Relaxed structures: P63/mmc NiSb(10-10) on Fm-3m Cu(100)

2 cells of NiSb(10-10) on 6 of Cu(100), with [0001] along [011]; the film is strained by −1.1% and −3.3% in the plane and +2.2% along its normal. The learned potential PET-MAD placed the film on the substrate, for up to three pairs of terminations. DFT then relaxed up to 6 Å on each side of the interface, with the rest of the substrate held and the rest of the film rigid, and the same atoms of each slab alone.

The interface (42 Cu, 16 Ni and 16 Sb atoms), relaxed in r2SCAN+rVV10:
74
Lattice="5.0479 0 0 0 7.5718 0 0 0 38.4" pbc="T T F"
Cu 0 2.523 6.731
Cu 2.524 2.523 6.731
Cu 0 5.047 6.731
Cu 2.524 5.047 6.731
Cu 0 7.57 6.731
Cu 2.524 7.57 6.731
Cu 1.261 1.261 8.449
Cu 3.785 1.261 8.449
Cu 1.261 3.784 8.449
Cu 3.785 3.784 8.449
Cu 1.261 6.308 8.449
Cu 3.785 6.308 8.449
Cu 0.001 0.001 10.227
Cu 2.525 0.001 10.227
Cu 0.001 2.525 10.227
Cu 2.525 2.525 10.227
Cu 0.001 5.049 10.227
Cu 2.525 5.049 10.227
Cu 1.262 1.262 11.981
Cu 3.786 1.262 11.981
Cu 1.262 3.786 11.981
Cu 3.786 3.786 11.981
Cu 1.262 6.31 11.981
Cu 3.786 6.31 11.981
Cu 2.529 0.001 13.755
Cu 5.043 0.001 13.754
Cu 2.526 2.503 13.755
Cu 5.045 2.503 13.754
Cu 2.526 5.067 13.755
Cu 5.045 5.068 13.755
Cu 1.261 3.783 15.461
Cu 3.786 3.782 15.475
Cu 1.261 1.218 15.555
Cu 3.786 1.224 15.581
Cu 3.786 6.347 15.573
Cu 1.261 6.358 15.551
Cu 0.054 2.563 17.229
Cu 2.47 2.564 17.225
Cu 0.053 5.011 17.214
Cu 2.471 5.012 17.211
Cu 0.037 7.565 17.492
Cu 2.48 7.566 17.491
Sb 3.781 1.801 19.224
Sb 3.782 5.695 19.233
Ni 2.516 3.747 20.279
Ni 5.047 3.746 20.279
Ni 0.006 7.535 20.347
Ni 2.509 7.535 20.347
Sb 1.257 1.87 21.437
Sb 1.257 5.626 21.435
Sb 3.781 3.748 22.532
Sb 3.781 7.534 22.578
Ni 2.519 1.863 23.726
Ni 5.043 1.863 23.726
Ni 2.519 5.633 23.725
Ni 5.043 5.633 23.725
Sb 1.257 3.748 24.923
Sb 1.257 7.534 24.923
Sb 3.781 1.854 26.002
Sb 3.781 5.64 26.002
Ni 2.525 3.747 27.185
Ni 5.037 3.747 27.183
Ni 2.525 7.533 27.185
Ni 5.037 7.533 27.183
Sb 1.26 1.855 28.324
Sb 1.26 5.64 28.324
Sb 3.782 3.747 29.522
Sb 3.782 7.533 29.522
Ni 0.023 1.853 30.533
Ni 2.488 1.854 30.531
Ni 0.023 5.639 30.533
Ni 2.488 5.64 30.531
Sb 1.258 3.746 31.775
Sb 1.258 7.532 31.775

The strained slab of P63/mmc NiSb(10-10) alone (16 Ni and 16 Sb atoms), relaxed in r2SCAN+rVV10:
32
Lattice="5.0479 0 0 0 7.5718 0 0 0 25.92" pbc="T T F"
Sb 3.779 1.854 6.683
Sb 3.781 5.64 6.683
Ni 2.55 3.747 7.87
Ni 5.009 3.747 7.87
Ni 2.55 7.532 7.87
Ni 5.009 7.533 7.87
Sb 1.255 1.854 8.875
Sb 1.255 5.64 8.875
Sb 3.779 3.748 10.104
Sb 3.779 7.534 10.104
Ni 2.511 1.855 11.236
Ni 5.047 1.855 11.236
Ni 2.511 5.641 11.236
Ni 5.047 5.641 11.236
Sb 1.255 3.748 12.418
Sb 1.255 7.534 12.418
Sb 3.779 1.854 13.497
Sb 3.779 5.64 13.497
Ni 2.523 3.747 14.68
Ni 5.035 3.747 14.678
Ni 2.523 7.533 14.68
Ni 5.035 7.533 14.678
Sb 1.257 1.855 15.819
Sb 1.257 5.641 15.819
Sb 3.78 3.747 17.017
Sb 3.78 7.533 17.017
Ni 0.021 1.853 18.028
Ni 2.486 1.854 18.026
Ni 0.021 5.639 18.028
Ni 2.486 5.64 18.026
Sb 1.256 3.746 19.27
Sb 1.256 7.532 19.27
